Relaxed surfaces of AgSbSnHgSr4 (P4/mmm)

Miller indices refer to the conventional cell with roughly a = 5.6 Å, c = 8.0 Å. A slab's termination, or an adsorbate's site, needn't be the most stable one. Unless it was free, the lattice is the bulk crystal's, which may come from another functional.

A (101) slab (6 Ag, 6 Hg, 6 Sb, 6 Sn and 24 Sr atoms), relaxed in r2SCAN:
48
Lattice="9.78 0 0 0 11.2902 0 0 0 29.2293" pbc="T T F"
Ag 0.016 0.006 7.891
Hg 4.875 8.499 7.896
Sr 1.595 2.704 8.784
Sr 1.575 8.578 8.762
Sr 6.657 11.256 8.854
Sr 6.455 5.686 8.993
Sb 8.134 2.901 9.926
Sn 3.167 5.647 9.866
Sb 8.17 8.394 9.997
Sn 3.358 11.279 9.976
Sr 9.746 0.005 11.14
Sr 4.93 2.839 11.165
Sr 9.76 5.634 11.183
Sr 4.921 8.45 11.25
Ag 6.466 -0.001 12.239
Hg 1.654 2.813 12.229
Hg 1.63 8.473 12.245
Ag 6.574 5.642 12.336
Sr 8.123 2.797 13.428
Sr 3.302 5.647 13.474
Sr 8.121 8.486 13.455
Sr 3.285 11.286 13.494
Sb 4.89 2.821 14.583
Sn 9.766 5.641 14.614
Sb 4.895 8.467 14.646
Sn 0.019 11.286 14.615
Sr 6.5 5.641 15.735
Sr 6.483 0.002 15.756
Sr 1.664 2.841 15.775
Sr 1.662 8.442 15.802
Ag 3.211 11.288 16.893
Hg 8.155 2.827 16.984
Ag 3.319 5.644 16.991
Hg 8.13 8.458 17.001
Sr 4.864 2.804 17.979
Sr 0.025 11.279 18.047
Sr 0.039 5.65 18.089
Sr 4.855 8.484 18.065
Sb 1.614 2.749 19.233
Sn 6.426 5.634 19.253
Sb 1.651 8.546 19.304
Sn 6.617 0.002 19.363
Sr 3.33 0.041 20.237
Sr 3.128 5.611 20.375
Sr 8.19 8.349 20.446
Sr 8.21 2.933 20.468
Hg 4.909 2.854 21.334
Ag 9.769 5.651 21.339

A (101) slab (3 Ag, 3 Hg, 3 Sb, 3 Sn and 12 Sr atoms), relaxed in r2SCAN with the first 8 atoms held:
24
Lattice="5.6451 0 0 0 9.78 0 0 0 28.1006" pbc="T T F"
Hg 2.823 1.632 12.31
Ag 0 6.522 12.31
Sr 2.823 8.119 13.439
Sr 0 3.296 13.486
Sn 0 0.002 14.615
Sb 2.823 4.892 14.615
Sr 0 6.489 15.743
Sr 2.823 1.666 15.791
Ag 0 0.035 7.914
Hg 2.823 4.845 7.894
Sr 2.823 1.475 8.66
Sr 0 6.637 8.787
Sn 0 3.3 9.944
Sb 2.823 8.11 10.072
Sr 0 9.762 11.116
Sr 2.823 4.904 11.205
Ag 0 3.215 16.861
Hg 2.823 8.195 16.899
Sr 0 0.039 18.03
Sr 2.823 4.867 18.006
Sn 0 6.568 19.334
Sb 2.823 1.624 19.416
Sr 0 3.318 20.169
Sr 2.823 8.125 20.305

A (100) slab (3 Ag, 3 Hg, 3 Sb, 3 Sn and 12 Sr atoms), relaxed in r2SCAN with the first 8 atoms held:
24
Lattice="5.6451 0 0 0 7.9864 0 0 0 29.5127" pbc="T T F"
Sb 2.823 0 13.345
Sr 0 1.956 13.345
Hg 2.823 3.993 13.345
Sr 0 6.031 13.345
Ag 0 0 16.168
Sr 2.823 1.956 16.168
Sn 0 3.993 16.168
Sr 2.823 6.031 16.168
Sb 2.823 0 7.697
Sr 0 1.893 7.748
Hg 2.823 3.993 7.726
Sr 0 6.093 7.748
Sn 0 3.993 10.441
Ag 0 0 10.492
Sr 2.823 1.931 10.534
Sr 2.823 6.055 10.534
Sb 2.823 0 19.019
Sr 0 1.945 18.983
Sr 0 6.041 18.983
Hg 2.823 3.993 19.136
Ag 0 0 21.686
Sn 0 3.993 21.712
Sr 2.823 2.006 21.88
Sr 2.823 5.98 21.88

A (112) slab (4 Ag, 4 Hg, 4 Sb, 4 Sn and 16 Sr atoms), relaxed in r2SCAN:
32
Lattice="7.9834 0 0 0 11.2923 0 0 0 23.9273" pbc="T T F"
Sr 1.949 11.215 7.647
Sr 6.034 11.215 7.647
Sn 0 2.784 7.806
Hg 3.992 2.831 7.825
Sr 1.938 5.703 7.768
Sr 6.045 5.703 7.768
Sb 0 8.478 7.84
Ag 3.992 8.465 7.904
Sn 3.992 0.017 10.404
Hg 0 0.086 10.413
Ag 0 5.627 10.493
Sb 3.992 5.662 10.507
Sr 1.999 2.862 10.609
Sr 5.984 2.862 10.609
Sr 1.985 8.457 10.583
Sr 5.998 8.457 10.583
Sr 2.007 0.018 13.344
Sr 5.977 0.018 13.344
Sr 1.993 5.612 13.318
Sr 5.991 5.612 13.318
Sb 0 2.812 13.42
Ag 3.992 2.848 13.435
Hg 3.992 8.389 13.514
Sn 0 8.457 13.523
Ag 0 0.009 16.023
Hg 0 5.644 16.103
Sn 3.992 5.691 16.121
Sb 3.992 11.289 16.087
Sr 2.054 2.771 16.159
Sr 5.93 2.771 16.159
Sr 2.043 8.552 16.28
Sr 5.941 8.552 16.28

A (201) slab (4 Ag, 4 Hg, 4 Sb, 4 Sn and 16 Sr atoms), relaxed in r2SCAN with the first 12 atoms held:
32
Lattice="5.6451 0 0 0 16.9409 0 0 0 26.0449" pbc="T T F"
Sr 2.823 7.493 11.664
Sr 0 15.963 11.664
Hg 2.823 0.943 12.343
Sn 0 9.414 12.343
Sr 0 2.865 13.022
Sr 2.823 11.335 13.022
Sb 2.823 4.708 13.674
Ag 0 13.179 13.674
Sr 0 6.552 14.326
Sr 2.823 15.023 14.326
Sn 0 0.003 15.005
Hg 2.823 8.473 15.005
Sr 0 4.628 7.88
Sb 2.823 6.446 8.338
Ag 0 15.194 8.544
Sr 2.823 16.753 8.929
Sr 0 8.261 9.059
Sn 0 1.806 9.67
Hg 2.823 10.3 9.749
Sr 0 12.403 10.269
Sr 2.823 3.724 10.411
Ag 0 5.59 11.018
Sb 2.823 14.092 11.101
Sr 0 10.494 15.578
Sr 2.823 1.855 15.69
Ag 0 3.807 16.212
Sb 2.823 12.292 16.477
Sr 0 14.178 16.92
Sr 2.823 5.717 17.054
Sn 0 7.746 17.569
Hg 2.823 15.982 17.557
Sr 2.823 9.499 18.275
